Relaxed structures: I4/mcm Co2B(110) on P4/mmm MnPt(110)

2 cells of Co2B(110) on 2 of MnPt(110), with [1-1-1] along [1-10]; the film is strained by +2.2% and −3.2% in the plane and +0.6% along its normal. The learned potential PET-MAD placed the film on the substrate, for up to three pairs of terminations. DFT then relaxed up to 6 Å on each side of the interface, with the rest of the substrate held and the rest of the film rigid, and the same atoms of each slab alone.

The strained slab of I4/mcm Co2B(110) alone (16 B and 32 Co atoms), relaxed in r2SCAN+rVV10:
48
Lattice="0 3.9959 0 -7.2976 0 0 0 0 25.92" pbc="T T F"
Co -3.031 0.996 6.658
Co -0.604 0.953 6.66
Co -6.68 2.993 6.657
Co -4.253 2.952 6.659
Co -5.467 0.975 7.596
Co -1.818 2.973 7.598
B -1.818 0.975 8.329
B -7.292 1.974 8.317
B -5.467 2.973 8.328
B -3.642 3.972 8.317
Co -3.643 1.974 8.906
Co -7.291 3.972 8.906
Co -6.092 1.971 10.047
Co -1.193 1.976 10.049
Co -4.842 3.974 10.049
Co -2.443 3.969 10.047
Co -3.643 1.973 11.233
Co -7.291 3.971 11.233
B -1.818 0.974 11.801
B -7.291 1.973 11.801
B -5.467 2.972 11.801
B -3.642 3.971 11.801
Co -5.467 0.974 12.371
Co -1.818 2.972 12.371
Co -3.028 0.964 13.549
Co -0.608 0.985 13.549
Co -6.676 2.961 13.549
Co -4.257 2.983 13.549
Co -5.467 0.974 14.726
Co -1.818 2.972 14.726
B -1.818 0.974 15.296
B -7.291 1.973 15.296
B -5.467 2.972 15.296
B -3.642 3.971 15.296
Co -3.642 1.973 15.866
Co -7.291 3.971 15.866
Co -6.081 1.984 17.043
Co -1.203 1.962 17.043
Co -4.852 3.96 17.043
Co -2.433 3.982 17.043
Co -3.642 1.973 18.221
Co -7.291 3.971 18.221
B -1.818 0.974 18.791
B -7.291 1.973 18.791
B -5.467 2.972 18.791
B -3.642 3.971 18.791
Co -5.467 0.974 19.36
Co -1.818 2.972 19.36

The interface (16 B, 32 Co, 12 Mn and 12 Pt atoms), relaxed in r2SCAN+rVV10:
72
Lattice="0 3.9959 0 -7.2976 0 0 0 0 38.4" pbc="T T F"
Pt -5.473 0 6.881
Pt -1.824 0 6.881
Mn -3.649 1.998 6.881
Mn 0 1.998 6.881
Mn -3.649 0 8.879
Mn 0 0 8.879
Pt -5.473 1.998 8.879
Pt -1.824 1.998 8.879
Pt -5.473 0 10.877
Pt -1.824 0 10.877
Mn -3.649 1.998 10.877
Mn 0 1.998 10.877
Mn -7.296 0.005 12.869
Mn -3.659 0.008 12.885
Pt -5.488 2.001 12.882
Pt -1.82 2.006 12.869
Pt -1.796 0.023 14.825
Mn -3.683 2.028 14.866
Pt -5.527 3.995 14.885
Mn -7.294 1.997 14.965
Mn -3.612 0.123 16.701
Pt -1.915 2.062 16.841
Mn -0.016 3.923 16.947
Pt -5.377 1.989 16.993
Co -0.161 1.671 18.674
Co -3.676 3.098 18.746
B -4.223 1.148 18.807
B -1.755 2.859 18.934
B -5.841 0.532 19.131
B -0.175 3.703 19.229
Co -2.238 0.861 19.539
Co -5.684 2.586 19.767
Co -4.497 0.606 20.836
Co -0.869 2.644 20.878
Co -6.904 0.659 20.964
Co -3.248 2.626 20.995
Co -2.076 0.66 21.996
Co -5.71 2.633 22.082
B -3.914 1.599 22.648
B -0.273 3.618 22.649
B -5.668 0.634 22.655
B -2.018 2.655 22.652
Co -0.241 1.622 23.23
Co -3.87 3.623 23.242
Co -5.097 1.62 24.393
Co -2.678 1.641 24.393
Co -6.326 3.639 24.393
Co -1.448 3.618 24.393
Co -0.239 1.631 25.571
Co -3.887 3.628 25.571
B -5.712 0.632 26.141
B -3.887 1.631 26.141
B -2.063 2.63 26.141
B -0.239 3.628 26.141
Co -2.063 0.632 26.711
Co -5.712 2.63 26.711
Co -6.921 0.621 27.888
Co -4.502 0.642 27.888
Co -3.273 2.619 27.888
Co -0.853 2.64 27.888
Co -2.063 0.632 29.065
Co -5.712 2.63 29.065
B -5.712 0.632 29.635
B -3.887 1.631 29.635
B -2.063 2.63 29.635
B -0.239 3.628 29.635
Co -0.239 1.631 30.205
Co -3.887 3.628 30.205
Co -5.097 1.62 31.383
Co -2.678 1.641 31.383
Co -6.326 3.639 31.383
Co -1.448 3.618 31.383

The strained slab of I4/mcm Co2B(110) alone (16 B and 32 Co atoms), relaxed in r2SCAN+rVV10:
48
Lattice="0 3.9959 0 -7.2976 0 0 0 0 25.92" pbc="T T F"
Co -0.074 1.075 6.618
Co -3.723 3.073 6.618
B -3.583 1.051 7.155
B -1.941 1.941 7.153
B -7.232 3.049 7.155
B -5.59 3.939 7.153
Co -5.47 1.935 7.671
Co -1.822 3.933 7.671
Co -6.71 0.015 8.906
Co -4.311 0.009 8.873
Co -3.061 2.013 8.906
Co -0.662 2.007 8.873
Co -1.85 0.011 10.03
Co -5.499 2.009 10.03
B -5.496 0.012 10.633
B -3.682 1.007 10.633
B -1.847 2.01 10.633
B -0.033 3.005 10.633
Co -0.026 1.011 11.206
Co -3.675 3.009 11.206
Co -4.889 0.997 12.371
Co -2.469 1.019 12.371
Co -6.118 3.017 12.371
Co -1.24 2.995 12.371
Co -0.03 1.008 13.549
Co -3.679 3.006 13.549
B -5.503 0.009 14.119
B -3.679 1.008 14.119
B -1.854 2.007 14.119
B -0.03 3.006 14.119
Co -1.854 0.009 14.689
Co -5.503 2.007 14.689
Co -4.294 0.02 15.866
Co -3.064 1.996 15.866
Co -0.645 2.018 15.866
Co -6.713 3.994 15.866
Co -1.854 0.009 17.043
Co -5.503 2.007 17.043
B -5.503 0.009 17.613
B -3.679 1.008 17.613
B -1.854 2.007 17.613
B -0.03 3.006 17.613
Co -0.03 1.008 18.183
Co -3.679 3.006 18.183
Co -4.889 0.997 19.36
Co -2.469 1.019 19.36
Co -6.118 3.017 19.36
Co -1.24 2.995 19.36
